Relaxed surfaces of In2N3Zn2 (P-3m1)

Miller indices refer to the conventional cell with roughly a = 3.4 Å, c = 20.9 Å. A slab's termination, or an adsorbate's site, needn't be the most stable one. Unless it was free, the lattice is the bulk crystal's, which may come from another functional.

A (0001) slab (4 In, 6 N and 4 Zn atoms), relaxed in r2SCAN:
14
Lattice="3.4978 0 0 -1.7489 3.0292 0 0 0 32.7706" pbc="T T F"
Zn 0 2.019 7.248
N 1.749 1.01 7.492
In 1.749 1.01 9.625
N 0 2.019 10.467
Zn 0 2.019 12.29
N 0 2.019 14.107
In 0 0 14.978
In 0 0 17.792
N 1.749 1.01 18.664
Zn 1.749 1.01 20.481
N 1.749 1.01 22.303
In 0 2.019 23.145
N 0 2.019 25.278
Zn 1.749 1.01 25.522
